Relaxed structures: P63/mmc Cr2AlC(0001) on P4/mmm FePt(100)

6 cells of Cr2AlC(0001) on 4 of FePt(100), with [11-20] along [010]; the film is strained by +1.1% and −3.4% in the plane and +0.6% along its normal. The learned potential PET-MAD placed the film on the substrate, for up to three pairs of terminations. DFT then relaxed up to 6 Å on each side of the interface, with the rest of the substrate held and the rest of the film rigid, and the same atoms of each slab alone.

The interface (12 Al, 12 C, 24 Cr, 20 Fe and 20 Pt atoms), relaxed in r2SCAN+rVV10:
88
Lattice="2.7272 0 0 0 14.8366 0 0 0 38.4" pbc="T T F"
Pt 1.364 1.855 6.823
Pt 1.364 5.564 6.823
Pt 1.364 9.273 6.823
Pt 1.364 12.982 6.823
Fe 0 0 8.187
Fe 0 3.709 8.187
Fe 0 7.418 8.187
Fe 0 11.127 8.187
Pt 1.364 1.855 9.55
Pt 1.364 5.564 9.55
Pt 1.364 9.273 9.55
Pt 1.364 12.982 9.55
Fe 0 0 10.914
Fe 0 3.709 10.914
Fe 0 7.418 10.914
Fe 0 11.127 10.914
Pt 1.364 1.855 12.277
Pt 1.364 5.564 12.277
Pt 1.364 9.273 12.277
Pt 1.364 12.982 12.277
Fe 0 0 13.641
Fe 0 3.709 13.641
Fe 0 7.418 13.641
Fe 0 11.127 13.641
Pt 1.368 1.834 14.992
Pt 1.356 5.558 14.98
Pt 1.36 9.256 14.989
Pt 1.372 12.976 14.983
Fe 2.725 3.685 16.259
Fe 2.721 7.399 16.292
Fe 0.006 11.103 16.256
Fe 0.005 14.808 16.298
Pt 1.319 5.528 17.724
Pt 1.403 12.923 17.734
Pt 1.393 1.807 17.759
Pt 1.338 9.227 17.759
Fe 2.725 3.683 18.811
Fe 2.714 11.076 18.843
Fe 2.583 7.354 18.885
Fe 0.148 14.765 18.874
Cr 0.744 2.574 20.717
Cr 0.73 12.537 20.75
Cr 2.006 5.108 20.763
Cr 1.986 9.964 20.767
Cr 2.029 0.113 20.968
Cr 0.696 7.519 20.975
C 0.653 10.809 21.842
C 2.075 3.38 21.868
C 0.663 5.861 21.931
C 2.069 13.3 21.924
C 0.671 0.951 21.991
C 2.055 8.347 22.022
Cr 0.701 4.183 23.006
Cr 2.026 11.599 22.999
Cr 2.046 1.76 23.082
Cr 2.045 6.637 23.077
Cr 0.678 9.2 23.074
Cr 0.685 14.07 23.087
Al 2.046 0.111 25.178
Al 0.683 2.591 25.181
Al 2.051 5.027 25.154
Al 0.681 7.515 25.167
Al 2.043 10.003 25.175
Al 0.676 12.458 25.163
Cr 2.045 1.718 27.272
Cr 0.682 4.19 27.272
Cr 2.045 6.663 27.272
Cr 0.682 9.136 27.272
Cr 2.045 11.608 27.272
Cr 0.682 14.081 27.272
C 0.68 0.883 28.366
C 2.044 3.355 28.366
C 0.68 5.828 28.366
C 2.044 8.301 28.366
C 0.68 10.774 28.366
C 2.044 13.246 28.366
Cr 2.044 0.047 29.436
Cr 0.681 2.52 29.436
Cr 2.044 4.993 29.436
Cr 0.681 7.465 29.436
Cr 2.044 9.938 29.436
Cr 0.681 12.411 29.436
Al 2.044 1.697 31.613
Al 0.681 4.169 31.613
Al 2.044 6.642 31.613
Al 0.681 9.115 31.613
Al 2.044 11.588 31.613
Al 0.681 14.06 31.613

The strained slab of P63/mmc Cr2AlC(0001) alone (12 Al, 12 C and 24 Cr atoms), relaxed in r2SCAN+rVV10:
48
Lattice="2.7272 0 0 0 14.8366 0 0 0 24" pbc="T T F"
Cr 2.045 0.006 6.707
Cr 0.682 2.479 6.707
Cr 2.045 4.952 6.707
Cr 0.682 7.425 6.707
Cr 2.045 9.897 6.707
Cr 0.682 12.37 6.707
C 0.682 0.842 7.729
C 2.045 3.315 7.729
C 0.682 5.788 7.729
C 2.045 8.261 7.729
C 0.682 10.733 7.729
C 2.045 13.206 7.729
Cr 2.045 1.67 8.829
Cr 0.682 4.143 8.829
Cr 2.045 6.616 8.829
Cr 0.682 9.089 8.829
Cr 2.045 11.561 8.829
Cr 0.682 14.034 8.829
Al 2.045 0.047 10.922
Al 0.682 2.52 10.922
Al 2.045 4.993 10.922
Al 0.682 7.466 10.922
Al 2.045 9.938 10.922
Al 0.682 12.411 10.922
Cr 2.046 1.669 13.007
Cr 0.682 4.142 13.007
Cr 2.046 6.615 13.007
Cr 0.682 9.087 13.007
Cr 2.046 11.56 13.007
Cr 0.682 14.033 13.007
C 0.681 0.834 14.1
C 2.044 3.307 14.1
C 0.681 5.78 14.1
C 2.044 8.252 14.1
C 0.681 10.725 14.1
C 2.044 13.198 14.1
Cr 2.045 -0.001 15.171
Cr 0.681 2.472 15.171
Cr 2.045 4.944 15.171
Cr 0.681 7.417 15.171
Cr 2.045 9.89 15.171
Cr 0.681 12.363 15.171
Al 2.045 1.648 17.348
Al 0.681 4.121 17.348
Al 2.045 6.594 17.348
Al 0.681 9.066 17.348
Al 2.045 11.539 17.348
Al 0.681 14.012 17.348

The strained slab of P63/mmc Cr2AlC(0001) alone (12 Al, 12 C and 24 Cr atoms), relaxed in r2SCAN+rVV10:
48
Lattice="2.7272 0 0 0 14.8366 0 0 0 24" pbc="T T F"
Al 1.37 0.026 6.761
Al 0.006 2.498 6.761
Al 1.37 4.971 6.761
Al 0.006 7.444 6.761
Al 1.37 9.917 6.761
Al 0.006 12.389 6.761
Cr 1.37 1.677 8.851
Cr 0.006 4.149 8.851
Cr 1.37 6.622 8.851
Cr 0.006 9.095 8.851
Cr 1.37 11.568 8.851
Cr 0.006 14.04 8.851
C 0.006 0.845 9.934
C 1.37 3.317 9.934
C 0.006 5.79 9.934
C 1.37 8.263 9.934
C 0.006 10.736 9.934
C 1.37 13.208 9.934
Cr 1.37 0.014 11.015
Cr 0.006 2.487 11.015
Cr 1.37 4.96 11.015
Cr 0.006 7.432 11.015
Cr 1.37 9.905 11.015
Cr 0.006 12.378 11.015
Al 1.37 1.637 13.1
Al 0.006 4.11 13.1
Al 1.37 6.583 13.1
Al 0.006 9.056 13.1
Al 1.37 11.529 13.1
Al 0.006 14.001 13.1
Cr 1.372 0.005 15.206
Cr 0.008 2.478 15.206
Cr 1.372 4.951 15.206
Cr 0.008 7.423 15.206
Cr 1.372 9.896 15.206
Cr 0.008 12.369 15.206
C 0.006 0.839 16.314
C 1.37 3.312 16.314
C 0.006 5.784 16.314
C 1.37 8.257 16.314
C 0.006 10.73 16.314
C 1.37 13.203 16.314
Cr 1.37 1.673 17.352
Cr 0.007 4.146 17.352
Cr 1.37 6.619 17.352
Cr 0.007 9.092 17.352
Cr 1.37 11.564 17.352
Cr 0.007 14.037 17.352
